Relaxed point defects in Ta4AlC3 (P63/mmc)

Each is one defect in a periodic cell, named by the atoms that it adds and removes. Nearby atoms may have rearranged, and its site needn't be the most stable one. Unless it was free, the lattice is the bulk crystal's, which may come from another functional.

Zr in place of one Al atom (Al13C42Ta56Zr), relaxed in r2SCAN:
112
Lattice="-7.813 -2.7065 0 6.2504 -5.413 0 0 0 24.1672" pbc="T T T"
Ta -1.56 -6.314 1.29
Ta 1.573 -6.319 1.301
Ta -6.244 -3.61 1.297
Ta -3.123 -3.597 1.301
Ta 0.002 -3.602 1.297
Ta 3.123 -3.61 1.297
Ta -1.569 -0.906 1.301
C 0.008 -7.22 2.561
C -4.699 -4.496 2.569
C -1.56 -4.503 2.561
C 1.584 -4.505 2.569
C 4.684 -4.513 2.561
C -3.123 -1.803 2.597
C -0.003 -1.822 2.569
Ta -3.14 -5.404 3.726
Ta 0.018 -5.401 3.726
Ta 0.004 -0.017 3.726
Ta 3.142 -5.407 3.792
Ta -4.698 -2.695 3.792
Ta -1.563 -2.721 3.792
Ta 1.565 -2.705 3.781
Zr -1.56 -6.313 6.043
Al 1.524 -6.23 6.043
Al -3.176 -3.685 6.043
Al 0.033 -3.692 6.043
Al -6.337 -3.591 6.043
Al 3.186 -3.539 6.043
Al -1.467 -0.907 6.043
Ta 3.143 -5.407 8.293
Ta -4.697 -2.695 8.293
Ta -1.563 -2.721 8.293
Ta 1.565 -2.705 8.304
Ta -3.14 -5.404 8.359
Ta 0.018 -5.401 8.359
Ta 0.004 -0.017 8.359
C 0.008 -7.22 9.524
C -4.699 -4.496 9.516
C -1.56 -4.503 9.524
C 1.584 -4.505 9.516
C 4.684 -4.512 9.524
C -3.123 -1.803 9.489
C -0.003 -1.822 9.516
Ta -1.56 -6.314 10.795
Ta 1.574 -6.319 10.784
Ta -6.243 -3.61 10.788
Ta -3.123 -3.597 10.784
Ta 0.002 -3.602 10.788
Ta 3.123 -3.61 10.788
Ta -1.569 -0.906 10.784
C -3.123 -5.407 12.121
C 0.007 -5.414 12.121
C 3.13 -5.41 12.118
C -4.688 -2.704 12.118
C -1.56 -2.708 12.118
C 1.565 -2.705 12.121
C -0.002 -0.002 12.121
Ta 0.002 -7.216 13.446
Ta -4.685 -4.509 13.445
Ta -1.56 -4.51 13.446
Ta 1.565 -4.51 13.445
Ta 4.691 -4.509 13.447
Ta -3.123 -1.803 13.443
Ta 0.002 -1.803 13.445
C -1.56 -6.314 14.716
C 1.566 -6.314 14.716
C -6.248 -3.608 14.716
C -3.123 -3.607 14.716
C 0.003 -3.607 14.716
C 3.127 -3.607 14.716
C -1.561 -0.901 14.716
Ta -1.56 -8.118 15.91
Ta -3.122 -5.412 15.91
Ta 0.002 -5.412 15.91
Ta 3.128 -5.412 15.911
Ta -4.686 -2.705 15.911
Ta -1.56 -2.705 15.911
Ta 1.565 -2.705 15.912
Al 0.002 -7.216 18.126
Al -4.685 -4.509 18.126
Al -1.561 -4.51 18.126
Al 1.565 -4.51 18.126
Al 4.691 -4.51 18.126
Al -3.123 -1.803 18.126
Al 0.001 -1.803 18.126
Ta -1.561 -8.118 20.342
Ta -3.123 -5.412 20.342
Ta 0.002 -5.412 20.342
Ta 3.127 -5.412 20.342
Ta -4.686 -2.705 20.342
Ta -1.561 -2.706 20.342
Ta 1.565 -2.705 20.34
C -1.561 -6.314 21.536
C 1.565 -6.314 21.537
C -6.249 -3.609 21.536
C -3.123 -3.607 21.537
C 0.003 -3.607 21.536
C 3.126 -3.607 21.536
C -1.561 -0.901 21.537
Ta 0.001 -7.216 22.806
Ta -4.685 -4.509 22.807
Ta -1.56 -4.51 22.806
Ta 1.564 -4.51 22.807
Ta 4.69 -4.509 22.806
Ta -3.123 -1.803 22.809
Ta 0.001 -1.803 22.807
C -3.124 -5.407 24.131
C 0.006 -5.414 24.131
C 3.129 -5.41 24.134
C -4.688 -2.704 24.134
C -1.56 -2.708 24.134
C 1.565 -2.705 24.132
C -0.002 -0.002 24.131

Zr in place of one C atom (Al14C41Ta56Zr), relaxed in r2SCAN:
112
Lattice="-7.813 -2.7065 0 6.2504 -5.413 0 0 0 24.1672" pbc="T T T"
C -3.173 -5.46 0.011
C -0.049 -5.458 0.015
C 3.074 -5.462 0.017
C -4.733 -2.754 0.013
C -1.605 -2.754 0.015
C 1.521 -2.752 0.011
C -0.045 -0.049 0.02
Ta -1.612 -6.362 1.333
Ta 1.514 -6.362 1.339
Ta -6.3 -3.654 1.339
Ta -3.173 -3.65 1.335
Ta -0.045 -3.655 1.331
Ta 3.08 -3.654 1.337
Ta -1.611 -0.947 1.339
C -0.047 -7.261 2.608
C -4.734 -4.554 2.606
C -1.609 -4.554 2.605
C 1.515 -4.554 2.606
C 4.642 -4.554 2.607
C -3.171 -1.849 2.609
C -0.046 -1.85 2.607
Ta -3.171 -5.457 3.802
Ta -0.045 -5.455 3.802
Ta 3.079 -5.455 3.801
Ta -4.733 -2.749 3.801
Ta -1.608 -2.748 3.802
Ta 1.518 -2.749 3.8
Ta -0.046 -0.041 3.801
Al -1.611 -6.351 6.009
Al 1.519 -6.349 6.012
Al -6.299 -3.644 6.011
Al -3.174 -3.647 6.012
Al -0.045 -3.647 6.011
Al 3.08 -3.644 6.011
Al -1.609 -0.939 6.012
Ta -3.169 -5.446 8.215
Ta -0.048 -5.444 8.211
Ta 3.08 -5.441 8.211
Ta -4.733 -2.739 8.21
Ta -1.606 -2.735 8.208
Ta 1.518 -2.737 8.21
Ta -0.045 -0.024 8.213
C -0.041 -7.241 9.42
C -4.74 -4.538 9.418
C -1.614 -4.536 9.42
C 1.521 -4.536 9.416
C 4.642 -4.545 9.423
C -3.173 -1.833 9.424
C -0.047 -1.839 9.416
Ta -1.611 -6.343 10.709
Ta 1.508 -6.335 10.696
Ta -6.312 -3.629 10.695
Ta -3.179 -3.644 10.7
Ta -0.048 -3.65 10.703
Ta 3.09 -3.632 10.703
Ta -1.603 -0.929 10.701
C -3.177 -5.436 12.002
C -0.045 -5.436 11.994
C 3.093 -5.43 12.025
C -4.741 -2.731 12.014
C -1.606 -2.743 12.009
C 1.518 -2.73 12.012
C -0.049 -0.024 11.992
Ta -0.041 -7.237 13.294
Ta 1.49 -4.551 13.348
Ta -4.726 -4.549 13.35
Ta -1.624 -4.525 13.305
Ta 4.668 -4.521 13.343
Ta -3.151 -1.834 13.326
Ta -0.048 -1.788 13.337
C 1.515 -6.354 14.581
C -6.3 -3.628 14.606
C -3.172 -3.646 14.618
C -0.054 -3.614 14.578
C 3.061 -3.638 14.611
C -1.616 -0.914 14.616
Ta 3.044 -5.459 15.767
Ta -4.724 -2.73 15.773
Ta -1.598 -2.719 15.803
Ta 1.495 -2.748 15.836
Ta -0.033 -0.065 15.812
Zr -0.186 -5.489 15.869
Ta -3.254 -5.432 15.895
Al 0.596 -7.066 18.121
Al -1.888 -6.696 18.093
Al -5.005 -4.315 18.071
Ta 0.777 -4.182 18.118
Al -1.931 -4.146 18.099
Al 3.382 -4.144 18.11
Al -2.994 -1.647 18.079
Al -0.105 -1.642 18.06
Ta -3.186 -5.47 20.344
Ta -0.097 -5.49 20.361
Ta 3.052 -5.496 20.427
Ta -4.694 -2.764 20.418
Ta 1.53 -2.764 20.356
Ta -1.575 -2.733 20.386
Ta -0.017 -0.054 20.397
C -1.637 -6.373 21.6
C 1.491 -6.36 21.583
C -3.15 -3.668 21.576
C -0.039 -3.666 21.585
C 3.077 -3.659 21.579
C -6.288 -3.645 21.582
C -1.602 -0.932 21.569
Ta -4.735 -4.56 22.849
Ta -1.623 -4.558 22.837
Ta 1.511 -4.565 22.842
Ta 4.638 -4.57 22.841
Ta -0.053 -1.837 22.849
Ta -0.038 -7.257 22.856
Ta -3.156 -1.852 22.855
